Computed properties of CuPd5P2As2 (Fmm2)

CuPd5P2As2 was built from Cu3PAs (Pmm2; itself a randomly generated crystal) by replacing 83.3% of the Cu by Pd in an ordered pattern.

Method
We optimised the atoms and lattice with plane-wave PBEsol in VASP, keeping the symmetry. For comparison we relaxed it with the machine-learned potential PET-OMAD-S.

Computing times, on virtual CPUs of a shared server
Method | k-points | One run
PBEsol (VASP) | 7×7×7 | 4 min on 2 CPUs
r2SCAN+rVV10 (VASP) | 7×7×7 | 7 min on 12 CPUs
PET-OMAD-S | n/a | under 1 s on 1 CPU
One run is the wall time to compute the 10-atom cell from scratch, at fixed geometry with those k-points, plus any analysis of its bands, orbitals and charges, which differs between methods.

The density of states is a broadened average over interpolated bands, and can be 20% or more from the value at the Fermi level itself. The formation energy's elemental references include orthorhombic P.

Structure
The crystal is orthorhombic (Fmm2). Its primitive cell in POSCAR format:
CuPd5P2As2
1.0
-3.8413 4.1215 0
-3.8413 -4.1215 0
3.8413 0 5.4974
P Pd Cu As
2 5 1 2
Direct
0.4393 0.9393 0.3763
0.9371 0.4371 0.3763
0.0598 0.5598 0.1196
0.082 0.082 0.1641
0.582 0.582 0.1641
0.3086 0.8086 0.6173
0.8069 0.3069 0.6139
0.5617 0.0617 0.1233
0.1854 0.1811 0.8665
0.6811 0.6854 0.8665

Stability
At 0 K, PET-OMAD-S finds a vibration that is very soft or unstable. Its PBEsol energy of mixing from Cu3PAs and Pd3PAs in the Pmm2 structure is +12 meV/atom.

Properties
Formation energy (eV/atom): PBEsol gives −0.205, PET-OMAD-S gives −0.214
Volume per atom (Å³): PBEsol gives 17.41, PET-OMAD-S gives 17.39
Bulk modulus (GPa): PET-OMAD-S gives 123
Density of states within 0.4 eV of E_F (states/eV per atom): PBEsol gives 0.61

It has no band gap in PBEsol.